Relaxed structures from a DFT study of Mo on Al's site in Al2O3 (R-3c)

They can include metastable forms and reference structures, such as a clean host or a free molecule. Learned potentials proposed many of the starting structures, and made any amorphous part.

A periodic cell (Al75MoO114, net moment 3 μB), relaxed in r2SCAN:
190
Lattice="4.7594 10.9914 -4.332 7.1392 -9.6175 -4.332 -11.8986 -1.3739 -4.332" pbc="T T T"
O -0.734 -1.487 -11.908
O 1.649 0.113 -11.917
O -0.921 1.376 -11.916
Al -0.002 -0.001 -11.076
Al 0.004 -2.748 -10.585
Al -2.38 1.374 -10.588
Al 2.379 1.374 -10.598
O 3.107 -2.861 -9.751
O -4.025 -1.262 -9.753
O 0.729 -1.263 -9.752
O 5.489 -1.262 -9.751
O -1.458 -0.001 -9.751
O 3.301 0 -9.755
O 0.728 1.262 -9.755
O 5.488 1.263 -9.752
O -1.652 2.861 -9.751
O 3.108 2.859 -9.755
O 0.921 4.121 -9.752
O -1.649 -5.379 -9.743
O -3.836 -4.116 -9.741
O 0.922 -4.123 -9.743
O -1.648 -2.858 -9.747
O -4.027 1.263 -9.746
O -3.837 4.119 -9.745
O -1.653 5.385 -9.743
Al -4.765 -5.485 -8.896
Al 0.001 -5.495 -8.902
Al -2.379 -1.374 -8.908
Al 2.381 -1.375 -8.919
Al 7.138 -1.373 -8.908
Al -4.755 2.746 -8.902
Al -0.002 2.747 -8.919
Al 4.759 2.749 -8.919
Al -2.38 6.867 -8.902
Al -4.758 -8.235 -8.414
Al -2.378 -4.123 -8.421
Al 2.377 -4.122 -8.423
Al -4.752 0.001 -8.419
Al -0.005 0 -8.429
Al 4.761 -0.005 -8.429
Al 9.518 0.002 -8.421
Al -2.379 4.124 -8.423
Al 2.382 4.126 -8.429
Al -4.768 8.24 -8.414
O -0.923 -9.62 -7.585
O -3.107 -8.355 -7.585
O -5.494 -6.758 -7.571
O -0.728 -6.76 -7.584
O -3.301 -5.492 -7.576
O 1.458 -5.496 -7.58
O -5.491 -4.238 -7.577
O -0.728 -4.235 -7.581
O 4.022 -4.23 -7.579
O -3.099 -2.641 -7.58
O 1.645 -2.64 -7.584
O 6.409 -2.633 -7.583
O -5.636 -1.402 -7.588
O -0.921 -1.373 -7.583
O 3.84 -1.39 -7.603
O 8.595 -1.364 -7.58
O -3.106 -0.113 -7.583
O 1.652 -0.118 -7.601
O 6.408 -0.111 -7.583
O -5.468 1.494 -7.575
O -0.744 1.491 -7.603
O 4.034 1.49 -7.601
O 8.79 1.487 -7.581
O 1.451 2.749 -7.601
O 6.222 2.745 -7.584
O -3.295 2.753 -7.579
O -5.485 4.012 -7.579
O -0.73 4.016 -7.584
O 4.042 4.02 -7.603
O 8.789 4.01 -7.58
O -7.863 5.607 -7.577
O -3.109 5.606 -7.58
O 1.65 5.605 -7.583
O -5.68 6.865 -7.571
O -0.925 6.869 -7.581
O -3.111 8.132 -7.584
Al 2.379 1.374 -6.797
Al -7.141 -6.871 -6.738
Al -2.38 -6.868 -6.744
Al 2.379 -6.868 -6.738
Al -4.745 -2.761 -6.738
Al -0.006 -2.751 -6.739
Al 4.762 -2.748 -6.743
Al 9.522 -2.729 -6.738
Al -7.109 1.4 -6.718
Al -2.382 1.371 -6.743
Al 7.144 1.37 -6.739
Al -4.758 5.495 -6.738
Al 0 5.502 -6.739
Al 4.758 5.498 -6.743
Al -2.379 9.617 -6.744
Al 2.377 -9.614 -6.253
Al -4.763 -5.5 -6.254
Al 0 -5.497 -6.256
Al 4.748 -5.487 -6.254
Al -2.385 -1.379 -6.26
Al 2.378 -1.401 -6.279
Al 7.145 -1.376 -6.26
Al -4.746 2.753 -6.254
Al -0.023 2.762 -6.279
Al 4.783 2.76 -6.279
Al -2.381 6.87 -6.256
Al 2.377 6.876 -6.26
Al 7.136 6.855 -6.254
Al -7.111 -1.372 -6.239
Al -9.536 2.771 -6.239
O 3.18 0.058 -5.496
O 0.839 1.338 -5.496
O 3.118 2.725 -5.496
O 3.109 -8.132 -5.411
O 0.923 -6.87 -5.419
O 5.672 -6.865 -5.413
O -1.652 -5.607 -5.419
O 3.105 -5.607 -5.413
O 7.854 -5.591 -5.383
O -8.79 -4.02 -5.413
O -4.031 -4.015 -5.415
O 0.727 -4.015 -5.414
O 5.484 -4.01 -5.411
O -6.214 -2.753 -5.411
O -1.46 -2.753 -5.421
O 3.3 -2.756 -5.417
O -8.789 -1.488 -5.425
O -4.027 -1.49 -5.409
O 0.727 -1.493 -5.419
O 5.502 -1.499 -5.418
O -6.389 0.115 -5.383
O -1.67 0.106 -5.418
O -8.596 1.376 -5.425
O -3.836 1.377 -5.411
O 5.688 1.376 -5.419
O -6.402 2.642 -5.413
O -1.658 2.642 -5.417
O -4.029 4.236 -5.413
O 0.723 4.238 -5.419
O 5.496 4.236 -5.417
O -1.461 5.499 -5.414
O 3.306 5.514 -5.418
O 0.725 6.762 -5.421
O 5.489 6.755 -5.411
O 3.102 8.354 -5.409
O 0.918 9.619 -5.415
Al 4.757 -8.243 -4.57
Al -2.381 -4.123 -4.576
Al 2.376 -4.126 -4.57
Al -9.519 0 -4.586
Al -4.748 -0.001 -4.564
Al -0.043 -0.032 -4.572
Al 4.808 -0.021 -4.572
Al -2.382 4.127 -4.57
Al 2.373 4.174 -4.572
Al 4.752 8.233 -4.564
Al 2.381 -6.872 -4.091
Al -0.004 -2.755 -4.087
Al 4.755 -2.754 -4.091
Al -4.762 -2.749 -4.089
Al -7.133 1.368 -4.082
Al -2.384 1.38 -4.091
Mo 2.379 1.374 -4.09
Al -0.005 5.502 -4.087
Al 4.766 5.495 -4.091
O -0.925 -4.124 -3.251
O -0.776 -1.288 -3.256
O 4.032 -1.263 -3.253
O -0.73 1.261 -3.253
O 3.836 4.123 -3.253
O 1.652 5.438 -3.256
O 1.651 -5.393 -3.247
O 3.837 -4.126 -3.247
O -3.117 -2.866 -3.248
O 1.647 -2.883 -3.243
O -5.485 -1.266 -3.244
O 1.362 -0.145 -3.196
O -3.305 0.004 -3.245
O -5.486 1.266 -3.239
O 4.203 1.252 -3.196
O -3.112 2.861 -3.247
O 1.572 3.014 -3.196
O -0.941 4.136 -3.243
Al -2.399 -1.38 -2.406
Al 2.387 -1.414 -2.386
Al -0.039 2.76 -2.386
Al -0.013 -0.026 -1.907
O 0.914 -1.394 -1.051
O -1.658 -0.113 -1.079
O 0.725 1.486 -1.093

A periodic cell (Al75MoO114, charge -1, net moment 2 μB), relaxed in r2SCAN:
190
Lattice="4.7594 10.9914 -4.332 7.1392 -9.6175 -4.332 -11.8986 -1.3739 -4.332" pbc="T T T"
O -0.734 -1.485 -11.904
O 1.648 0.113 -11.919
O -0.921 1.376 -11.916
Al 0 0.001 -11.073
Al 0.006 -2.746 -10.585
Al -2.377 1.375 -10.589
Al 2.379 1.374 -10.605
O 3.103 -2.862 -9.756
O -4.019 -1.262 -9.755
O 5.489 -1.26 -9.754
O -1.457 -0.002 -9.754
O 3.301 0.001 -9.758
O 0.73 1.261 -9.758
O -1.651 2.865 -9.756
O 3.107 2.858 -9.758
O -1.651 -5.378 -9.742
O -3.834 -4.114 -9.736
O 0.919 -4.124 -9.744
O -1.645 -2.856 -9.745
O 0.731 -1.263 -9.749
O -4.021 1.266 -9.746
O 5.487 1.264 -9.749
O -3.834 4.123 -9.747
O 0.92 4.12 -9.749
O -1.652 5.387 -9.744
Al -4.764 -5.486 -8.895
Al -0.001 -5.499 -8.905
Al -2.376 -1.371 -8.905
Al 2.383 -1.371 -8.914
Al 7.134 -1.372 -8.905
Al -4.752 2.748 -8.903
Al 0 2.743 -8.914
Al 4.754 2.749 -8.914
Al -2.383 6.871 -8.905
Al -4.756 -8.235 -8.424
Al -2.377 -4.125 -8.421
Al 2.376 -4.123 -8.425
Al -4.76 -0.003 -8.418
Al 0.004 0.006 -8.418
Al 4.751 0.001 -8.418
Al 9.519 0.004 -8.421
Al -2.38 4.125 -8.425
Al 2.382 4.114 -8.418
Al -4.769 8.243 -8.424
O -0.923 -9.621 -7.587
O -3.106 -8.354 -7.587
O -5.492 -6.76 -7.569
O -0.728 -6.761 -7.584
O -3.299 -5.492 -7.572
O 1.458 -5.497 -7.582
O -5.488 -4.244 -7.575
O -0.727 -4.236 -7.582
O 4.022 -4.234 -7.582
O -3.095 -2.643 -7.577
O 1.643 -2.646 -7.586
O 6.413 -2.635 -7.584
O -5.62 -1.414 -7.589
O -0.92 -1.371 -7.582
O 3.846 -1.411 -7.626
O 8.595 -1.359 -7.577
O -3.109 -0.115 -7.584
O 1.658 -0.119 -7.593
O 6.406 -0.112 -7.582
O -5.466 1.498 -7.577
O -0.766 1.496 -7.626
O 4.032 1.495 -7.593
O 8.79 1.488 -7.582
O 1.447 2.744 -7.593
O 6.228 2.746 -7.586
O -3.298 2.755 -7.582
O -5.486 4.016 -7.58
O -0.734 4.021 -7.586
O 4.057 4.037 -7.626
O 8.79 4.011 -7.582
O -7.86 5.613 -7.575
O -3.11 5.607 -7.582
O 1.652 5.604 -7.582
O -5.679 6.867 -7.569
O -0.926 6.868 -7.582
O -3.112 8.132 -7.584
Al -7.14 -6.871 -6.739
Al -2.38 -6.871 -6.741
Al 2.378 -6.869 -6.739
Al -4.744 -2.764 -6.738
Al -0.006 -2.75 -6.736
Al 4.765 -2.751 -6.743
Al 9.524 -2.726 -6.738
Al -7.125 1.385 -6.736
Al -2.386 1.37 -6.743
Al 2.379 1.374 -6.703
Al 7.143 1.37 -6.736
Al -4.759 5.496 -6.739
Al 0 5.501 -6.736
Al 4.758 5.502 -6.743
Al -2.381 9.617 -6.741
Al 2.374 -9.613 -6.253
Al -4.761 -5.503 -6.253
Al -0.001 -5.499 -6.257
Al 4.754 -5.492 -6.257
Al -7.114 -1.366 -6.251
Al -2.384 -1.379 -6.255
Al 2.382 -1.411 -6.281
Al 7.144 -1.376 -6.255
Al -9.539 2.766 -6.251
Al -4.754 2.75 -6.257
Al -0.034 2.764 -6.281
Al 4.789 2.768 -6.281
Al -2.383 6.872 -6.257
Al 2.377 6.875 -6.255
Al 7.138 6.863 -6.257
O 3.236 -0.021 -5.531
O 0.743 1.329 -5.531
O 3.159 2.813 -5.531
O 3.111 -8.133 -5.412
O 0.927 -6.873 -5.424
O 5.674 -6.865 -5.413
O -1.654 -5.608 -5.422
O 3.107 -5.611 -5.415
O 7.855 -5.586 -5.376
O -8.791 -4.019 -5.413
O -4.031 -4.018 -5.413
O 0.726 -4.021 -5.414
O 5.488 -4.016 -5.413
O -6.213 -2.752 -5.41
O -1.464 -2.759 -5.423
O 3.303 -2.775 -5.424
O -8.789 -1.494 -5.423
O -4.026 -1.494 -5.404
O 0.723 -1.504 -5.422
O 5.511 -1.508 -5.413
O -6.386 0.112 -5.376
O -1.682 0.102 -5.413
O -8.591 1.379 -5.423
O -3.843 1.376 -5.413
O 5.699 1.379 -5.422
O -6.403 2.64 -5.413
O -1.676 2.648 -5.424
O -4.034 4.236 -5.415
O 0.715 4.246 -5.422
O 5.51 4.248 -5.424
O -1.466 5.502 -5.414
O 3.309 5.527 -5.413
O 0.722 6.768 -5.423
O 5.492 6.761 -5.413
O 3.099 8.355 -5.404
O 0.915 9.621 -5.413
Al 4.762 -8.242 -4.573
Al -2.38 -4.127 -4.573
Al 2.376 -4.129 -4.571
Al -9.519 0 -4.609
Al -4.75 -0.002 -4.563
Al -0.026 -0.019 -4.567
Al 4.787 -0.013 -4.567
Al -2.385 4.128 -4.571
Al 2.376 4.153 -4.567
Al 4.752 8.235 -4.563
Mo 2.379 1.374 -4.178
Al 2.382 -6.872 -4.093
Al 4.757 -2.752 -4.094
Al -4.764 -2.75 -4.089
Al -0.003 -2.747 -4.086
Al -7.134 1.366 -4.092
Al -2.383 1.377 -4.094
Al 0.002 5.497 -4.086
Al 4.763 5.496 -4.094
O 1.655 -5.392 -3.25
O -0.925 -4.12 -3.252
O -0.795 -1.296 -3.257
O 1.654 5.458 -3.257
O 3.84 -4.128 -3.248
O -3.122 -2.869 -3.245
O 1.65 -2.885 -3.245
O -5.487 -1.267 -3.24
O 4.038 -1.276 -3.245
O 1.334 -0.167 -3.201
O -3.312 0.004 -3.243
O 4.236 1.239 -3.201
O -5.489 1.266 -3.237
O -0.745 1.262 -3.245
O -3.116 2.859 -3.248
O 1.568 3.049 -3.201
O -0.945 4.135 -3.245
O 3.845 4.135 -3.245
Al -2.402 -1.38 -2.406
Al 2.382 -1.393 -2.404
Al -0.018 2.755 -2.404
Al -0.006 -0.027 -1.919
O -1.657 -0.114 -1.078
O 0.72 1.488 -1.091
O 0.909 -1.396 -1.044
